Relaxed structures: Sn(100) on MoN(0001) (δ-MoN structure)

The metal film is strained to fit the substrate, and the learned potential PET-MAD placed it. DFT then relaxed the substrate's upper half and the film's two nearest planes, with the rest of the film rigid.

The strained film alone (24 Sn atoms), relaxed in r2SCAN+rVV10:
24
Lattice="5.7234 0 0 0 9.9133 0 0 0 32.4854" pbc="T T F"
Sn 3.525 8.291 17.946
Sn 3.542 1.596 18.026
Sn 3.559 4.904 17.96
Sn 0.672 2.225 18.583
Sn 0.703 5.504 18.586
Sn 0.65 8.783 18.595
Sn 3.535 4.699 20.937
Sn 3.532 7.999 20.93
Sn 3.554 1.377 20.982
Sn 0.686 0.454 21.178
Sn 0.668 3.765 21.188
Sn 0.686 7.036 21.185
Sn 3.545 1.988 24.019
Sn 0.683 2.814 24.019
Sn 3.545 5.293 24.019
Sn 0.683 6.119 24.019
Sn 3.545 8.597 24.019
Sn 0.683 9.423 24.019
Sn 0.683 0.336 26.953
Sn 3.545 1.162 26.953
Sn 0.683 3.64 26.953
Sn 3.545 4.466 26.953
Sn 0.683 6.945 26.953
Sn 3.545 7.771 26.953

The substrate's slab alone (32 Mo and 32 N atoms), relaxed in r2SCAN+rVV10:
64
Lattice="5.7234 0 0 0 9.9133 0 0 0 32.4854" pbc="T T F"
N 1.433 0.835 5.507
N 4.284 0.833 5.5
N 2.853 3.297 5.509
N 1.422 5.79 5.5
N 4.294 5.792 5.507
N 5.715 8.253 5.509
Mo 2.859 0.045 6.609
Mo 1.474 2.451 6.612
Mo 4.248 2.454 6.607
Mo 5.721 5.002 6.609
Mo 1.387 7.411 6.607
Mo 4.335 7.408 6.612
Mo 5.722 0 6.669
Mo 2.86 4.957 6.669
N 0.003 3.298 7.914
N 2.865 8.255 7.914
N 1.44 0.82 8.093
N 4.271 0.84 8.061
N 2.863 3.303 8.106
N 1.409 5.797 8.061
N 4.302 5.777 8.093
N 0.001 8.26 8.106
Mo 1.321 2.517 9.449
Mo 4.182 7.473 9.449
Mo 5.654 0.058 9.484
Mo 4.413 2.506 9.453
Mo 0.048 4.83 9.457
Mo 2.792 5.015 9.484
Mo 1.551 7.462 9.453
Mo 2.91 9.787 9.457
N 2.862 1.652 10.747
N 0 6.609 10.747
N 0 1.651 10.925
N 1.432 4.131 10.925
N 4.292 4.131 10.925
N 2.862 6.608 10.925
N 1.43 9.088 10.925
N 4.293 9.088 10.925
Mo 2.843 0.135 12.288
Mo 1.479 2.418 12.268
Mo 4.227 2.41 12.273
Mo 2.889 4.944 12.286
Mo 5.705 5.091 12.288
Mo 1.365 7.367 12.273
Mo 4.341 7.374 12.268
Mo 0.027 9.9 12.286
N 4.307 0.839 13.704
N 5.715 3.325 13.673
N 1.446 5.795 13.704
N 2.853 8.281 13.673
N 1.426 0.839 13.761
N 4.287 5.796 13.761
Mo 1.454 2.534 14.991
Mo 4.315 7.49 14.991
Mo 2.899 0.019 15.077
Mo 5.704 0.053 15.108
Mo 4.296 2.472 15.075
Mo 0.038 4.976 15.077
Mo 2.842 5.009 15.108
Mo 1.435 7.429 15.075
N 2.855 3.319 16.066
N 5.717 8.276 16.066
N 4.298 0.86 16.213
N 1.437 5.816 16.213

The strained film alone (24 Sn atoms), relaxed in r2SCAN+rVV10:
24
Lattice="5.7234 0 0 0 9.9133 0 0 0 32.4854" pbc="T T F"
Sn 3.088 1.721 18.207
Sn 0.226 2.77 18.196
Sn 3.088 5.026 18.207
Sn 0.226 6.074 18.196
Sn 3.088 8.33 18.207
Sn 0.226 9.378 18.196
Sn 0.235 0.021 21.094
Sn 3.097 1.122 21.097
Sn 0.235 3.325 21.094
Sn 3.097 4.426 21.097
Sn 0.235 6.63 21.094
Sn 3.097 7.731 21.097
Sn 3.096 1.816 24.036
Sn 0.235 2.642 24.036
Sn 3.096 5.12 24.036
Sn 0.234 5.947 24.036
Sn 3.096 8.425 24.036
Sn 0.235 9.251 24.036
Sn 0.234 0.164 26.97
Sn 3.096 0.99 26.97
Sn 0.235 3.468 26.97
Sn 3.096 4.294 26.97
Sn 0.235 6.773 26.97
Sn 3.096 7.599 26.97
